Relaxed surfaces of RbLa3Hf4Te2Sb2O24 (P1)

Miller indices refer to the conventional cell with roughly a = 11.3 Å, b = 7.8 Å, c = 5.6 Å, alpha = 90.0°, beta = 90.0°, gamma = 90.0°. A slab's termination, or an adsorbate's site, needn't be the most stable one. Unless it was free, the lattice is the bulk crystal's, which may come from another functional.

A (201) slab (12 Hf, 9 La, 72 O, 3 Rb, 6 Sb and 6 Te atoms), relaxed in r2SCAN with the first 38 atoms held:
108
Lattice="7.7126 0 0 0.0142 15.9241 0 0 0 27.4767" pbc="T T F"
O 0.439 6.764 11.578
O 4.209 13.19 11.924
O 7.269 13.058 12.024
Rb 5.795 2.176 12.181
O 1.893 11.555 12.17
O 5.673 15.353 12.229
Hf 7.66 14.982 12.388
Te 3.827 15.005 12.481
Sb 0.032 11.273 12.718
O 7.405 4.404 12.847
O 3.606 9.219 12.846
Hf 3.841 11.313 12.761
O 1.985 14.506 12.753
O 0.286 9.268 12.928
O 3.482 0.929 13.016
O 4.186 4.265 12.99
O 0.417 1.137 13.147
O 5.845 10.903 13.153
La 1.947 7.445 13.618
La 5.799 8.472 13.93
O 4.013 14.763 14.371
O 1.979 5.072 14.485
O 7.611 14.967 14.467
O 0.414 11.842 14.566
O 4.15 6.684 14.663
O 7.446 6.715 14.722
O 3.386 11.614 14.696
O 5.927 1.227 14.806
Hf 7.688 4.62 14.771
Sb 3.881 4.669 14.84
Te 0.08 0.906 15.036
Hf 3.922 0.961 15.122
La 1.934 13.791 15.299
O 1.898 0.403 15.39
O 5.746 4.365 15.395
O 3.416 2.859 15.485
O 0.436 2.726 15.552
O 4.206 9.152 15.898
Rb 5.791 6.711 7.801
O 5.694 3.408 7.916
O 1.908 15.307 8.141
O 7.499 1.13 8.241
O 4.114 1.246 8.182
O 2.04 2.957 8.158
Hf 7.68 3.086 8.483
Te 3.915 3.061 8.571
O 7.346 8.643 8.821
Hf 3.777 15.179 8.826
O 5.882 14.845 8.874
Sb 0.117 15.25 8.857
O 3.754 4.895 8.967
O 4.207 8.457 8.992
O 3.708 13.194 9.015
O 0.218 5.087 9.137
O 0.284 13.317 9.143
La 1.988 11.547 9.762
La 5.806 12.501 9.989
O 3.926 2.807 10.429
O 7.627 2.972 10.455
O 1.994 9.198 10.507
Hf 7.665 8.68 10.632
O 4.156 10.806 10.728
O 7.46 10.813 10.749
O 3.409 15.662 10.713
O 0.457 15.894 10.664
Sb 3.91 8.716 10.806
O 5.896 5.2 10.855
Te 0.055 4.991 11.026
Hf 3.904 5.053 11.111
O 1.876 4.402 11.313
La 1.912 1.922 11.429
O 3.396 6.893 11.522
O 5.752 8.418 11.478
O 7.235 9.036 16.001
O 1.889 7.491 16.129
Rb 5.81 14.107 16.21
O 5.655 11.396 16.26
Hf 7.628 10.918 16.351
Te 3.834 10.929 16.452
Sb 0.022 7.221 16.715
O 1.97 10.509 16.733
O 7.444 0.361 16.849
Hf 3.832 7.261 16.835
O 4.15 0.242 16.942
O 3.605 5.144 16.869
O 0.294 5.178 16.907
O 3.472 12.881 17.015
O 0.41 13.015 17.111
O 5.851 6.761 17.167
La 1.941 3.387 17.514
La 5.838 4.285 17.769
O 3.975 10.802 18.37
O 4.099 2.688 18.514
O 7.544 2.751 18.52
O 0.411 7.871 18.466
O 7.621 10.947 18.518
O 3.389 7.825 18.615
Hf 7.626 0.753 18.738
Sb 3.931 0.737 18.76
O 1.994 1.154 18.857
La 1.913 9.403 19.026
Te 0.11 12.838 18.963
Hf 3.831 12.894 18.969
O 5.888 12.949 19.176
O 0.335 14.666 19.325
O 3.615 14.81 19.287
O 5.739 0.638 19.432
O 1.925 12.345 19.629

A (20-1) slab (12 Hf, 9 La, 72 O, 3 Rb, 6 Sb and 6 Te atoms), relaxed in r2SCAN with the first 36 atoms held:
108
Lattice="7.7126 0 0 0.0024 15.8986 0 0 0 27.4794" pbc="T T F"
O 0.399 0.853 11.931
O 3.371 0.986 12.157
O 1.881 14.36 12.252
O 5.655 2.498 12.434
La 1.938 11.835 12.36
Sb 0.02 14.912 12.526
Hf 3.829 14.954 12.486
Hf 7.643 2.662 12.803
Te 3.81 2.755 12.778
O 7.594 4.74 12.788
O 3.41 9.736 12.938
O 5.833 15.352 12.889
O 3.996 4.647 12.993
O 0.43 9.805 13.07
O 4.142 12.89 13.106
O 7.437 12.949 13.075
O 1.968 3.033 13.274
Rb 5.789 6.442 13.668
La 1.917 5.589 13.952
O 0.274 15.15 14.528
O 4.191 2.224 14.601
O 5.921 9.08 14.58
O 3.594 15.069 14.578
O 7.251 2.325 14.731
O 0.411 7.422 14.693
O 1.97 12.736 14.72
Hf 3.916 9.4 14.841
O 3.476 7.295 14.904
Te 0.074 9.314 14.897
Sb 3.872 13.096 15.118
Hf 7.679 13.028 15.169
La 5.785 0.265 15.309
O 1.892 9.676 15.395
O 7.396 11.107 15.411
O 5.737 13.656 15.414
O 4.177 11.253 15.549
O 1.91 10.453 8.032
O 0.311 12.743 8.034
O 3.573 12.937 8.086
O 5.678 14.569 8.339
O 3.801 0.536 8.732
O 0.202 0.613 8.691
La 1.948 7.475 8.73
Sb 0.117 10.972 8.697
Hf 3.805 10.964 8.673
O 5.845 11.231 8.753
Te 3.881 14.588 8.899
Hf 7.66 14.587 8.872
O 3.425 5.866 8.998
Rb 5.823 2.46 9.113
O 0.43 5.754 9.123
O 7.578 9.069 9.094
O 3.995 8.978 9.194
O 2.036 14.694 9.374
La 1.847 1.475 9.988
O 5.921 4.976 10.581
O 0.289 11.215 10.637
O 3.571 11.216 10.601
O 0.376 3.319 10.707
O 4.345 14.108 10.666
Hf 3.923 5.337 10.783
O 1.951 8.771 10.839
O 7.233 14.199 10.754
O 3.504 3.223 10.884
Te 0.064 5.245 10.876
Sb 3.877 9.013 11.172
Hf 7.641 8.974 11.202
O 1.885 5.635 11.417
O 7.38 7.082 11.409
O 5.709 9.689 11.414
La 5.805 12.131 11.424
O 4.181 7.199 11.597
O 0.405 4.908 15.926
O 3.336 5.013 16.118
La 1.935 15.871 16.236
O 1.839 2.418 16.267
Hf 3.775 3.123 16.448
O 5.661 6.546 16.403
Sb 0.004 3.099 16.472
O 5.789 3.441 16.767
Te 3.811 6.816 16.799
O 7.575 8.844 16.806
Hf 7.666 6.738 16.886
O 3.398 13.794 16.915
O 4.121 0.912 17.015
O 7.413 0.949 17.046
O 4.044 8.748 16.969
O 0.388 13.927 17.001
O 1.979 7.187 17.263
La 2.032 9.912 17.767
O 0.096 3.166 18.438
O 3.721 3.039 18.536
O 4.156 6.185 18.527
Rb 5.832 9.993 18.648
O 0.413 11.541 18.594
O 7.247 6.177 18.684
O 3.465 11.383 18.79
Hf 3.786 13.307 18.781
Te 0.074 13.366 18.778
O 5.921 12.97 18.855
O 1.967 0.938 18.968
Sb 3.953 1.129 18.961
Hf 7.641 1.152 18.99
La 5.762 4.575 18.994
O 1.831 13.657 19.415
O 7.372 15.099 19.413
O 4.178 15.234 19.51
O 5.741 1.69 19.642

A (010) slab (8 Hf, 6 La, 48 O, 2 Rb, 4 Sb and 4 Te atoms), relaxed in r2SCAN with the first 30 atoms held:
72
Lattice="5.6656 0 0 0.018 11.1704 0 0 0 31.2426" pbc="T T F"
O 3.719 2.362 13.296
O 4.847 7.941 13.334
O 4.49 11.055 13.402
O 4.128 5.361 13.519
Te 5.414 1.561 13.735
Hf 2.576 3.952 13.752
Sb 3.103 7.131 13.797
Hf 0.279 9.53 13.842
O 1.246 0.384 13.92
O 0.651 3.231 14.118
O 1.543 5.844 14.065
O 2.094 8.732 14.103
O 4.988 1.496 15.58
La 5.42 5.11 15.712
O 3.708 6.947 15.663
Rb 3.014 10.773 15.715
O 3.141 3.959 15.756
O 5.531 9.568 15.846
O 0.813 3.25 17.178
O 1.892 8.734 17.323
O 1.561 5.777 17.361
O 1.166 0.17 17.519
Hf 5.363 1.641 17.568
Hf 3.088 7.212 17.605
Sb 2.572 4.008 17.656
Te 0.255 9.628 17.712
O 4.148 5.265 17.912
O 3.462 2.291 18.037
O 4.986 7.982 18.067
O 4.431 10.812 18.05
Rb 2.889 10.22 7.509
O 3.843 6.856 8.044
La 5.248 5.207 8.13
O 5.516 9.633 8.111
O 3.465 3.794 8.203
O 0.831 3.147 9.311
O 1.578 5.718 9.614
O 1.94 8.754 9.597
O 1.192 0.23 9.708
Sb 2.593 3.959 9.926
Hf 3.132 7.193 9.853
Te 0.253 9.642 9.895
Hf 5.398 1.658 10.071
O 4.174 5.266 10.312
O 4.439 10.911 10.26
O 3.479 2.239 10.421
O 4.99 8.017 10.408
La 2.605 0.286 11.782
O 1.96 4.155 11.781
O 0.819 9.799 11.767
O 0.362 1.751 11.904
La 0.288 6.104 11.859
O 2.554 7.105 11.91
O 1.96 4.245 19.507
O 0.902 9.655 19.548
O 0.266 1.645 19.639
O 2.471 7.197 19.569
La 2.623 0.51 19.659
La 0.197 6.005 19.699
O 3.747 2.465 20.947
O 4.467 11.001 21.093
O 4.068 5.494 21.288
O 4.711 8.052 21.29
Hf 2.542 3.984 21.36
Sb 2.991 7.164 21.409
Hf 0.315 9.634 21.409
Te 5.405 1.561 21.567
O 1.249 0.273 21.675
O 0.848 3.121 21.781
O 1.587 5.847 21.778
O 1.962 8.621 22.076
O 4.891 1.493 23.274

A (101) slab (12 Hf, 9 La, 72 O, 3 Rb, 6 Sb and 6 Te atoms), relaxed in r2SCAN with the first 44 atoms held:
108
Lattice="7.7126 0 0 0.0113 12.5331 0 0 0 31.0188" pbc="T T F"
O 0.411 8.913 12.504
La 1.931 10.994 12.581
O 3.383 8.738 12.699
La 1.944 4.443 13
La 5.796 5.516 12.97
O 7.402 1.315 13.232
Rb 5.804 11.523 13.307
O 4.183 1.228 13.412
O 4.147 4.052 14.232
O 5.667 8.933 14.224
O 7.443 4.1 14.278
Hf 7.654 8.631 14.493
O 3.49 10.605 14.495
O 1.976 2.467 14.575
O 4.203 6.785 14.621
Te 3.822 8.683 14.574
O 0.426 10.845 14.553
O 7.263 6.692 14.757
Hf 7.685 2.129 14.989
Sb 3.878 2.197 15.038
O 1.979 8.295 14.989
O 1.887 5.312 15.373
O 5.743 2.086 15.661
Sb 0.026 5.218 15.982
Hf 3.835 5.27 16.01
O 5.935 11.456 16.097
O 3.413 0.686 16.225
O 0.433 0.581 16.33
O 4.007 9.053 16.442
Te 0.088 11.224 16.417
O 5.839 5.006 16.511
O 7.605 9.277 16.468
Hf 3.93 11.304 16.482
O 3.6 3.311 16.754
O 0.28 3.383 16.816
O 1.907 10.86 16.913
O 0.408 6.344 17.553
La 1.928 8.425 17.63
O 3.38 6.169 17.749
La 1.941 1.874 18.049
La 5.793 2.947 18.019
O 7.411 11.278 18.281
Rb 5.801 8.954 18.357
O 4.191 11.192 18.462
Rb 5.759 2.196 8.003
La 1.937 5.871 7.959
O 0.274 4.363 8.098
O 3.686 4.137 8.302
O 5.699 11.579 8.714
O 2.07 11.128 9.033
O 3.95 6.589 9.248
O 7.666 6.681 9.277
O 3.725 0.71 9.36
Hf 7.681 11.333 9.397
O 0.225 0.926 9.481
Te 3.927 11.374 9.465
O 4.208 9.546 9.596
O 7.444 9.496 9.854
Hf 7.644 4.726 9.987
Sb 3.883 4.784 10.101
O 1.938 5.002 10.097
O 5.732 4.497 10.546
O 1.939 8.038 10.492
Hf 3.888 7.897 10.826
Sb 0.051 7.837 10.874
O 5.884 1.428 11.087
Te 0.046 1.281 11.333
O 0.392 3.132 11.349
O 3.463 3.25 11.303
O 3.93 11.606 11.336
O 7.634 11.791 11.35
Hf 3.9 1.359 11.416
O 5.874 7.61 11.413
O 1.875 0.833 11.781
O 3.727 5.901 11.804
O 0.193 5.97 11.848
O 4.144 1.454 19.262
O 7.436 1.503 19.34
O 5.652 6.436 19.331
Hf 7.625 6.028 19.515
Te 3.821 6.063 19.625
O 3.467 8.054 19.594
O 1.994 12.397 19.631
O 7.241 4.119 19.733
O 4.202 4.21 19.661
O 0.379 8.245 19.667
O 1.954 5.744 20.04
Hf 0.069 12.066 20.046
Sb 3.878 12.159 20.073
O 1.876 2.717 20.366
O 5.781 11.99 20.679
Sb 0.023 2.66 21.007
Hf 3.773 2.73 21.122
O 3.56 10.508 21.119
O 0.329 10.436 21.388
O 3.973 6.478 21.505
Te 0.086 8.581 21.491
Hf 3.817 8.638 21.462
O 5.817 2.449 21.56
O 7.584 6.668 21.623
O 3.733 0.736 21.8
O 0.156 0.825 21.845
O 5.884 8.802 21.8
O 1.902 8.291 22.288
O 0.384 3.823 22.467
La 1.912 5.433 22.559
La 5.817 0.446 22.697
O 3.36 3.772 22.68

A (12-1) slab (16 Hf, 12 La, 96 O, 4 Rb, 8 Sb and 8 Te atoms), relaxed in r2SCAN with the first 57 atoms held:
144
Lattice="12.5169 0 0 -5.1159 12.7128 0 0 0 28.7223" pbc="T T F"
O 2.871 8.781 12.217
Sb 7.538 5.413 12.28
Hf 5.033 11.818 12.303
Te 1.477 5.007 12.519
O 5.502 5.674 12.451
Hf -0.982 11.392 12.515
O -2.998 12.144 12.494
La 5.283 8.196 12.601
Rb -0.856 7.87 12.847
O 6.967 11.854 12.849
La 0.803 1.525 12.858
La 7.231 1.134 13.133
O 0.55 10.232 13.071
Hf -1.608 4.335 13.213
Te -4.07 10.672 13.198
O 7.127 3.689 13.274
Sb 2.434 10.276 13.422
Hf 4.911 3.928 13.477
O 3.013 4.402 13.471
O -2.344 9.919 13.54
O 9.659 0.612 13.603
O 0.367 3.851 13.645
O 4.476 10.353 13.714
O 1.355 6.436 13.775
O 7.364 9.201 13.84
O 7.839 6.179 14.085
O 5.08 2.026 14.348
O -0.897 12.131 14.496
O 9.976 3.203 14.567
O -1.647 5.859 14.551
O 2.219 11.82 14.637
O 2.305 1.415 14.835
O 2.498 9.03 14.956
O -3.964 11.345 15.002
O 12.028 1.147 15.057
O 5.435 7.663 15.08
Sb 10.094 1.393 15.348
O 5.428 4.762 15.284
Hf 7.589 7.798 15.37
O 8.059 1.655 15.519
Te 4.033 0.987 15.587
Hf 1.575 7.373 15.582
O -0.442 8.124 15.561
La 7.839 4.177 15.668
Rb 1.7 3.85 15.915
O -2.993 7.835 15.916
La -1.757 10.218 15.926
O 3.106 6.213 16.138
La 4.671 9.828 16.2
Hf 0.949 0.316 16.281
Te -1.514 6.653 16.266
O 4.568 12.382 16.342
O 5.569 0.383 16.538
Sb 4.99 6.256 16.49
Hf 2.352 12.622 16.544
O 0.212 5.9 16.607
O 7.099 9.306 16.671
O 8.184 1.452 8.237
O -0.819 7.546 8.419
O 4.786 11.099 8.363
O -2.839 9.373 8.806
O 2.778 4.328 8.942
O 6.659 8.84 8.929
O 5.573 2.957 9.034
O -0.383 3.267 9.135
O 8.694 6.528 9.092
O 5.566 0.057 9.188
La 2.717 12.216 9.246
O 2.905 9.481 9.299
Sb 4.912 9.497 9.311
Rb -3.599 11.811 9.278
Hf 7.589 2.856 9.406
Hf 1.72 2.916 9.555
La -1.951 5.632 9.646
Te -1.232 8.879 9.639
O 3.053 1.468 9.776
O 9.658 3.205 9.818
Hf 8.251 8.222 10.003
La 4.734 5.031 10.055
O 4.434 7.625 10.111
Te 11.088 2.058 10.233
Sb 4.953 1.483 10.273
O 0.232 1.176 10.387
O 7.15 4.6 10.538
Hf 2.353 7.991 10.538
O 0.468 8.462 10.451
O 10.084 0.492 10.583
O -1.162 10.489 10.625
O 7.161 1.576 10.8
O -2.244 7.788 10.771
O 5.268 10.147 11.109
O 2.487 6.016 11.247
O 1.652 3.394 11.454
O 7.36 7.236 11.545
O 8.308 9.901 11.462
O 4.712 3.048 11.55
O -0.238 5.373 11.723
O 4.978 0.353 11.902
O 11.197 2.611 11.997
O 9.479 5.122 12.003
O 2.919 11.654 12.001
O 3.875 2.497 16.76
O 6.983 6.366 16.804
O -2.19 12.618 16.759
O 9.958 5.161 16.863
O 10.408 2.135 17.164
O 2.599 10.706 17.38
O 0.853 1.958 17.486
O 1.652 8.169 17.55
O 4.774 7.848 17.67
O 7.541 11.983 17.801
O -0.26 10.158 17.941
O 7.939 3.724 17.993
O 4.916 4.97 18.045
O -3.067 9.913 18.001
O -1.392 7.253 18.098
Sb 7.55 10.093 18.326
O 7.92 0.757 18.406
Hf 4.09 3.212 18.54
Hf 10.071 4.011 18.621
La 10.401 0.401 18.745
O 5.595 10.499 18.712
O 2.12 4.21 18.785
Te 1.538 9.757 18.764
La 0.805 6.379 18.893
O 5.547 2.048 19.126
O -0.396 4.042 19.129
Te 0.974 2.656 19.186
Hf -1.54 9.137 19.235
Sb 7.456 2.406 19.346
La 7.182 5.835 19.531
Hf 4.986 8.525 19.514
O 7.215 8.631 19.507
O 2.672 2 19.703
O 9.448 5.413 19.704
O 3.066 8.987 19.652
O 9.41 2.381 19.779
O 0.398 8.479 19.819
O 1.4 11.17 19.875
O -0.16 1.484 20.017
O 5.373 6.937 20.453
O 6.975 3.743 20.592
O -2.089 9.987 20.736
Rb -0.861 12.457 20.718

A (1-21) slab (16 Hf, 12 La, 96 O, 4 Rb, 8 Sb and 8 Te atoms), relaxed in r2SCAN with the first 57 atoms held:
144
Lattice="12.5331 0 0 5.1315 12.7065 0 0 0 28.7553" pbc="T T F"
O 11.913 11.53 12.088
O 13.424 2.411 12.241
Hf 11.194 5.525 12.333
O 6.662 5.822 12.367
Te 13.811 11.8 12.363
Hf 4.691 5.109 12.604
Sb 7.326 11.393 12.596
O 15.733 12.065 12.58
La 10.989 1.826 12.658
O 9.254 5.552 12.803
La 4.438 1.482 12.897
La 8.077 7.862 12.883
O 3.144 3.762 13.052
Rb 14.084 7.592 13.087
Sb 7.781 4.289 13.167
Hf 10.398 10.648 13.221
Te 13.786 3.908 13.386
O 14.181 10.203 13.35
Hf 16.432 10.218 13.437
O 5.946 3.47 13.47
O 11.839 3.985 13.571
O 11.493 6.945 13.75
O 5.813 10.731 13.684
O 2.462 0.21 13.826
O 8.907 2.809 13.818
O 8.439 10.199 13.859
O 13.422 12.588 14.08
O 3.787 8.487 14.431
O 10.439 12.337 14.383
O 4.646 5.753 14.557
O 11.297 9.543 14.64
O 14.016 5.295 14.675
O 1.307 2.663 14.828
O 7.567 5.021 14.998
O 6.611 7.859 14.958
O 10.838 1.172 15.051
O 9.344 7.517 15.153
O 15.986 11.104 15.306
Hf 8.624 1.512 15.398
O 4.093 1.809 15.432
Te 11.242 7.787 15.428
O 13.164 8.052 15.645
Hf 2.122 1.096 15.669
Sb 4.756 7.38 15.661
La 13.551 10.52 15.723
O 6.685 1.539 15.868
La 5.507 3.849 15.948
La 7 10.175 15.962
O 5.706 12.456 16.117
Sb 5.211 0.276 16.232
Rb 11.515 3.579 16.151
Hf 7.829 6.636 16.286
O 11.612 6.19 16.415
Hf 13.863 6.206 16.502
O 8.508 12.164 16.535
Te 16.349 12.602 16.451
O 14.401 12.679 16.636
O 13.143 7.84 8.26
O 11.309 4.703 8.391
O 4.484 1.166 8.518
O 6.5 10.659 8.691
O 6.632 3.205 8.932
O 9.622 2.484 8.955
O 15.824 9.162 8.956
O 7.425 0.208 9.07
O 3.392 6.4 9.189
O 9.235 9.611 9.202
O 13.271 3.192 9.275
La 13.573 5.96 9.285
Te 11.305 3.188 9.393
Hf 13.78 9.292 9.403
Rb 16.652 11.623 9.473
Hf 7.207 9.267 9.591
Sb 4.922 2.561 9.688
La 10.686 11.919 9.701
O 5.756 7.721 9.812
O 11.753 9.584 9.86
Hf 7.939 1.816 9.991
La 7.015 5.398 9.952
O 11.753 1.494 10.222
Sb 10.316 8.342 10.228
O 8.587 7.316 10.287
Te 3.848 7.877 10.259
Hf 1.369 1.612 10.54
O 14.358 7.896 10.626
O 3.255 2.117 10.709
O 4.931 4.25 10.669
O 11.401 6.776 10.663
O 14.079 10.93 10.693
O 5.939 1.474 10.947
O 10.861 3.844 11.085
O 7.888 3.669 11.292
O 6.402 12.482 11.269
O 7.231 9.751 11.517
O 8.789 0.878 11.581
O 4.106 9.289 11.562
O 3.987 6.696 11.773
O 13.382 5.131 11.949
O 9.171 11.84 11.87
O 10.077 8.95 12.037
O 9.06 2.994 16.705
O 3.216 6.805 16.722
O 5.038 8.984 16.836
O 11.41 11.471 16.847
O 5.869 6.252 16.918
O 10.848 8.562 17.153
O 7.833 8.372 17.319
O 13.787 4.494 17.455
O 2.093 1.781 17.614
O 11.443 1.303 17.681
O 8.636 5.546 17.79
O 4.152 3.914 17.946
O 16.427 11.369 17.915
O 5.034 1.167 17.956
O 6.871 3.514 18.121
O 13.358 10.146 18.274
Te 8.715 3.701 18.358
O 13.385 7.124 18.527
Hf 4.677 9.718 18.594
Hf 11.117 10.41 18.608
O 6.622 10.53 18.653
Sb 2.054 3.355 18.842
La 10.809 6.741 18.823
O 10.456 4.204 18.967
O 9.12 10.181 18.992
O 15.629 8.557 19.076
La 8.469 12.613 19.053
La 4.351 6.084 19.244
Sb 7.713 8.86 19.165
Hf 5.167 2.884 19.273
Hf 11.195 2.019 19.53
O 8.929 2.253 19.506
Te 13.722 8.728 19.459
O 5.907 8.271 19.636
O 10.813 11.939 19.685
O 13.017 2.788 19.763
O 2.541 4.912 19.833
O 11.78 8.771 19.779
O 3.383 2.149 19.919
O 8.875 7.571 19.885
O 5.484 4.46 20.301
O 11.012 0.667 20.727
Rb 13.696 12.274 20.885
O 14.086 9.275 21.13

A (12-1) slab (16 Hf, 12 La, 96 O, 4 Rb, 8 Sb and 8 Te atoms), relaxed in r2SCAN with the first 56 atoms held:
144
Lattice="12.5169 0 0 -5.1159 12.7128 0 0 0 28.3115" pbc="T T F"
O 5.499 10.349 12.041
Hf 4.131 3.354 12.104
O 2.115 4.105 12.083
Te 1.473 9.681 12.108
La 10.395 0.157 12.19
O -0.437 3.815 12.438
La 0.799 6.199 12.448
Rb -0.86 12.544 12.436
O 5.662 2.194 12.66
La 7.227 5.808 12.722
Te 1.043 2.633 12.788
Hf -1.611 9.009 12.803
O 7.124 8.363 12.863
Sb 7.547 2.237 13.012
O 2.769 1.881 13.129
Hf 4.908 8.602 13.066
O 3.009 9.076 13.06
O 9.656 5.286 13.193
O 0.364 8.525 13.234
O 9.589 2.315 13.303
O -0.04 1.162 13.429
O 1.352 11.11 13.365
O 7.835 10.853 13.674
O 5.076 6.7 13.937
O 4.215 4.093 14.085
O -1.65 10.533 14.14
O 7.331 3.781 14.227
O -2.544 7.877 14.157
O 2.301 6.089 14.425
O 7.61 0.991 14.545
O 1.148 3.306 14.592
O -0.493 5.821 14.646
O 5.432 12.337 14.669
Sb -2.426 6.067 14.937
O 5.424 9.436 14.874
Hf -4.931 12.472 14.959
O 8.055 6.329 15.108
O 4.671 0.086 15.151
Te 4.03 5.661 15.176
Hf 1.571 12.047 15.171
La 7.836 8.851 15.258
La 3.356 2.18 15.515
Rb 1.697 8.525 15.504
O -2.997 12.509 15.505
O 3.102 10.887 15.728
La 9.784 1.789 15.789
O 9.68 4.344 15.931
Hf 0.945 4.99 15.87
Te -1.517 11.327 15.855
Hf 7.464 4.583 16.134
O 5.566 5.057 16.127
Sb 4.987 10.931 16.079
O 0.209 10.574 16.196
O -0.305 1.267 16.26
O 2.92 4.506 16.301
O 7.029 11.008 16.371
O 9.839 3.018 7.923
O -0.791 12.259 7.968
O 2.269 1.334 8.398
O 11.782 0.79 8.504
O 5.734 7.675 8.533
O 2.857 9.015 8.516
O 5.893 4.879 8.689
O -3.828 11.175 8.696
O -3.002 8.077 8.781
O -0.179 8.179 8.758
Sb 10.042 1.434 8.902
Rb 1.514 3.777 8.925
O 8.004 1.522 9.028
Te 3.881 0.831 9.219
La 7.944 3.99 9.198
O 3.188 6.141 9.235
Hf 1.754 7.61 9.175
Hf 7.624 7.855 9.227
La -1.888 10.224 9.178
Te -1.324 6.664 9.516
Hf 0.873 0.153 9.573
La 4.647 9.762 9.615
O 4.387 12.287 9.618
Sb 5.033 6.191 9.78
O 0.443 5.962 10.019
O 5.569 0.402 10.061
O 3.988 2.46 10.185
O 7.071 9.406 10.179
Hf 2.326 12.664 10.163
O 9.94 4.941 10.286
O -2.232 12.441 10.344
O 7.391 6.343 10.39
O 10.352 2.055 10.705
O 2.498 10.696 10.844
O 0.92 1.865 11.053
O 4.801 7.712 11.092
O 1.751 8.085 11.078
O 7.357 11.94 11.151
O -1.411 7.398 11.294
O -0.228 10.081 11.339
O 5.055 4.983 11.376
O 7.968 3.574 11.596
O -3.077 9.769 11.579
O 7.959 0.676 11.868
Hf 10.166 3.809 11.889
Sb 7.542 10.15 11.915
O 3.857 7.15 16.371
O -2.539 9.842 16.471
O -2.099 6.801 16.754
O 7.65 2.661 17.005
O 0.893 6.635 17.088
O 6.697 0.125 17.181
O 4.708 12.509 17.239
O 0.104 3.906 17.302
O 2.117 1.7 17.461
O 4.773 2.066 17.601
O 7.952 8.377 17.584
O 4.935 9.647 17.624
O -1.396 11.937 17.698
Sb 0.214 2.017 18.014
O 7.917 5.4 18.007
Hf 4.105 7.908 18.134
Hf -2.449 8.658 18.22
La 10.454 5.028 18.329
Te 6.64 1.7 18.396
O 10.761 2.426 18.412
O 2.124 8.915 18.356
La 0.843 11.031 18.5
Hf 3.525 0.957 18.73
O 5.547 6.718 18.685
O -0.384 8.748 18.714
Te 0.977 7.358 18.775
O 12.265 0.333 18.888
Sb 7.468 7.055 18.942
Hf 10.116 0.429 19.095
La 7.179 10.516 19.103
O 8.148 0.918 19.258
O 2.679 6.741 19.321
O -3.048 10.082 19.292
O 9.427 7.028 19.367
O 5.398 0.436 19.482
O 6.412 3.096 19.511
O -0.15 6.19 19.609
O 1.158 2.711 19.711
Rb 3.979 4.368 19.664
O 2.276 1.851 20.022
O 5.292 11.533 20.03
O 6.981 8.383 20.186

A (101) slab (12 Hf, 9 La, 72 O, 3 Rb, 6 Sb and 6 Te atoms), relaxed in r2SCAN with the first 39 atoms held:
108
Lattice="7.7126 0 0 0.0113 12.5331 0 0 0 30.2368" pbc="T T F"
O 4.186 3.797 12.188
O 4.15 6.622 13.007
O 5.67 11.502 13
O 7.446 6.67 13.053
O 3.482 0.641 13.27
O 0.417 0.881 13.328
O 1.979 5.037 13.35
Hf 7.657 11.201 13.268
Te 3.825 11.252 13.349
O 4.206 9.354 13.396
O 7.266 9.261 13.532
Hf 7.688 4.698 13.764
Sb 3.881 4.767 13.814
O 1.982 10.865 13.765
O 1.89 7.882 14.148
O 5.746 4.655 14.437
Sb 0.029 7.788 14.757
Hf 3.838 7.839 14.785
O 5.927 1.492 14.873
O 3.416 3.255 15
O 0.436 3.15 15.106
Te 0.08 1.26 15.193
O 4.01 11.622 15.217
O 7.608 11.846 15.244
Hf 3.922 1.34 15.258
O 5.842 7.575 15.286
O 3.603 5.88 15.529
O 0.283 5.953 15.592
O 1.898 0.896 15.688
O 0.411 8.913 16.329
La 1.931 10.994 16.406
O 3.383 8.738 16.524
La 1.944 4.443 16.824
La 5.796 5.516 16.795
O 7.402 1.315 17.057
Rb 5.804 11.523 17.132
O 4.183 1.228 17.237
O 5.667 8.933 18.049
O 4.147 4.052 18.056
O 5.672 1.647 7.535
O 2.06 1.248 7.766
O 4.048 9.188 8.036
Hf 7.679 1.524 8.108
O 7.545 9.303 8.122
Te 3.899 1.508 8.215
O 3.725 3.373 8.158
O 0.248 3.594 8.275
O 2.002 7.209 8.257
O 4.169 12.194 8.417
O 7.42 12.198 8.626
Hf 0.056 7.483 8.773
Sb 3.81 7.497 8.872
O 5.731 7.101 8.95
O 1.901 10.693 9.416
Hf 3.856 10.546 9.519
Sb 7.709 10.566 9.582
O 5.915 3.996 9.973
O 3.521 5.922 10.035
O 3.855 1.706 10.096
O 7.712 1.883 10.089
Te 0.08 3.91 10.128
Hf 3.925 3.981 10.162
O 0.34 5.798 10.167
O 5.881 10.181 10.247
O 0.266 8.425 10.54
O 1.905 3.544 10.582
O 3.635 8.497 10.565
La 1.909 0.928 11.337
O 0.333 11.54 11.344
O 3.442 11.334 11.491
La 1.931 6.992 11.747
La 5.804 8.176 11.691
Rb 5.796 1.506 11.926
O 7.47 3.819 12.049
O 7.4 4.117 18.203
Hf 7.632 8.639 18.285
O 1.961 2.522 18.377
Te 3.83 8.687 18.394
O 3.486 10.584 18.361
O 4.194 6.793 18.531
O 0.372 10.706 18.493
O 7.232 6.711 18.701
Hf 0.03 2.118 18.76
Sb 3.838 2.206 18.801
O 1.973 8.285 18.855
O 1.87 5.247 19.267
O 5.739 2.003 19.433
O 3.366 0.587 19.812
O 0.498 0.481 19.888
Sb 0.014 5.201 19.893
Hf 3.773 5.283 19.93
O 5.946 11.441 20.083
O 4.058 9.07 20.323
Te 0.078 11.16 20.355
Hf 3.997 11.25 20.368
O 5.811 4.948 20.523
O 7.544 9.239 20.51
O 3.67 3.215 20.627
O 0.164 3.289 20.73
O 1.948 10.855 20.79
La 1.921 8.092 21.235
O 0.403 6.339 21.392
La 5.788 2.788 21.484
O 3.432 6.397 21.477
La 1.989 0.724 21.773
Rb 5.798 7.674 21.97
O 0.031 11.857 22.128
O 3.797 12.107 22.199
